Relaxed structures: P-3m1 Cs2PtC2(11-20) on R-3c TeO3(01-12)

1 cell of Cs2PtC2(11-20) on 2 of TeO3(01-12), with [0001] along [01-1-1]; the film is strained by +0.0% and −0.3% in the plane and −0.4% along its normal. The learned potential PET-MAD placed the film on the substrate, for up to three pairs of terminations. DFT then relaxed up to 6 Å on each side of the interface, with the rest of the substrate held and the rest of the film rigid, and the same atoms of each slab alone.

The interface (16 C, 16 Cs, 72 O, 8 Pt and 24 Te atoms), relaxed in r2SCAN+rVV10:
136
Lattice="0 5.1811 0 -9.7661 0 0 0 0 56" pbc="T T F"
O -7.958 4.127 6.552
O -3.075 4.127 6.552
O -6.298 2.418 7.723
O -1.415 2.418 7.723
O -5.63 5.045 7.826
O -0.747 5.045 7.826
Te -7.312 4.055 8.227
Te -2.429 4.055 8.227
Te -4.897 1.45 8.575
Te -0.014 1.45 8.575
O -8.118 0.573 8.861
O -3.235 0.573 8.861
O -8.855 3.06 8.956
O -3.972 3.06 8.956
O -6.631 3.898 10.093
O -1.748 3.898 10.093
O -5.68 1.294 10.26
O -0.796 1.294 10.26
O -8.198 2.102 11.435
O -3.315 2.102 11.435
O -8.91 4.711 11.419
O -4.027 4.711 11.419
Te -7.322 3.747 11.929
Te -2.439 3.747 11.929
Te -9.762 1.151 12.008
Te -4.879 1.151 12.008
O -6.447 0.186 12.483
O -1.564 0.186 12.483
O -5.761 2.777 12.483
O -0.877 2.777 12.483
O -9.08 1.013 13.759
O -4.196 1.013 13.759
O -8.011 3.604 13.759
O -3.128 3.604 13.759
O -6.447 1.84 15.034
O -1.564 1.84 15.034
O -5.761 4.431 15.034
O -0.877 4.431 15.034
Te -4.883 0.869 15.533
Te 0 0.869 15.533
Te -7.325 3.459 15.533
Te -2.442 3.459 15.533
O -8.889 2.487 16.032
O -4.005 2.487 16.032
O -8.202 5.078 16.032
O -3.319 5.078 16.032
O -5.57 0.724 17.307
O -0.686 0.724 17.307
O -6.638 3.314 17.307
O -1.755 3.314 17.307
O -8.202 1.551 18.582
O -3.319 1.551 18.582
O -8.889 4.141 18.582
O -4.005 4.141 18.582
Te -4.883 0.579 19.081
Te 0 0.579 19.081
Te -7.325 3.17 19.081
Te -2.442 3.17 19.081
O -5.761 2.198 19.579
O -0.877 2.198 19.579
O -6.447 4.788 19.579
O -1.564 4.788 19.579
O -9.08 0.434 20.855
O -4.196 0.434 20.855
O -8.011 3.025 20.855
O -3.128 3.025 20.855
O -6.447 1.261 22.13
O -1.564 1.261 22.13
O -5.761 3.852 22.13
O -0.877 3.852 22.13
Te -4.88 0.289 22.641
Te -2.436 2.883 22.593
Te -0.005 0.292 22.654
Te -7.328 2.88 22.66
O -8.921 1.935 23.109
O -8.195 4.518 23.137
O -3.306 4.488 23.146
O -3.969 1.9 23.176
O -1.66 2.75 24.348
O -5.499 0.15 24.438
O -0.768 0.183 24.434
O -6.659 2.741 24.461
O -8.209 0.883 25.473
O -9.044 3.494 25.559
O -3.971 3.49 25.704
O -3.201 0.915 25.853
Te -2.349 2.594 26.047
Te -7.423 2.526 26.237
Te -9.689 5.136 26.186
Te -4.861 5.164 26.246
O -6.412 4.217 26.705
O -5.667 1.588 26.788
O -0.917 1.588 26.79
O -1.576 4.126 26.848
O -9.078 5.116 27.926
O -4.449 4.71 28.082
Cs -9.639 2.688 29.321
Cs -6.707 0.413 29.435
Pt -3.051 4.929 29.424
C -3.032 1.705 29.46
C -3.003 2.962 29.517
Cs -4.815 2.792 32.23
Cs -1.455 0.527 32.357
C -8.058 2.212 32.436
C -8.052 0.946 32.453
Pt -8.057 4.169 32.453
Cs -6.413 0.487 35.165
C -3.209 1.024 35.166
C -3.074 2.279 35.164
Cs -9.629 2.793 35.165
Pt -3.144 4.243 35.165
Cs -1.53 0.487 37.974
C -8.092 1.024 37.974
C -7.957 2.279 37.972
Cs -4.745 2.793 37.974
Pt -8.027 4.243 37.974
Cs -6.413 0.487 40.782
C -3.209 1.024 40.783
C -3.074 2.279 40.781
Cs -9.629 2.793 40.782
Pt -3.144 4.243 40.782
Cs -1.53 0.487 43.591
C -8.092 1.024 43.592
C -7.957 2.279 43.59
Cs -4.745 2.793 43.591
Pt -8.027 4.243 43.591
Cs -6.339 0.516 46.272
Cs -9.721 2.779 46.265
C -3.13 1.03 46.637
C -3.165 2.294 46.636
Pt -3.148 4.254 46.662
C -8.011 0.995 48.896
C -8.056 2.258 48.894
Pt -8.039 4.22 48.894
Cs -1.243 0.787 49.379
Cs -5.048 2.522 49.372

The strained slab of P-3m1 Cs2PtC2(11-20) alone (16 C, 16 Cs and 8 Pt atoms), relaxed in r2SCAN+rVV10:
40
Lattice="0 5.1811 0 -9.7661 0 0 0 0 33.6" pbc="T T F"
Cs -6.137 0.732 6.873
Cs -0.184 2.622 6.875
C -3.132 1.029 7.21
C -3.193 2.293 7.211
Pt -3.163 4.252 7.228
C -8.033 1.05 9.579
C -8.052 2.318 9.579
Pt -8.042 4.274 9.574
Cs -1.503 0.513 9.879
Cs -4.816 2.834 9.882
Cs -6.425 0.513 12.588
C -3.221 1.049 12.588
C -3.086 2.304 12.586
Cs -9.641 2.818 12.588
Pt -3.156 4.269 12.588
Cs -1.542 0.513 15.396
C -8.104 1.049 15.397
C -7.969 2.304 15.395
Cs -4.758 2.818 15.396
Pt -8.04 4.269 15.396
Cs -6.425 0.513 18.205
C -3.221 1.049 18.206
C -3.086 2.304 18.204
Cs -9.641 2.818 18.205
Pt -3.156 4.269 18.205
Cs -1.542 0.513 21.013
C -8.104 1.049 21.014
C -7.969 2.304 21.012
Cs -4.758 2.818 21.013
Pt -8.04 4.269 21.013
Cs -6.351 0.542 23.694
Cs -9.733 2.804 23.687
C -3.142 1.055 24.059
C -3.177 2.319 24.058
Pt -3.16 4.279 24.085
C -8.023 1.02 26.318
C -8.068 2.283 26.317
Pt -8.051 4.245 26.316
Cs -1.255 0.812 26.802
Cs -5.06 2.547 26.794
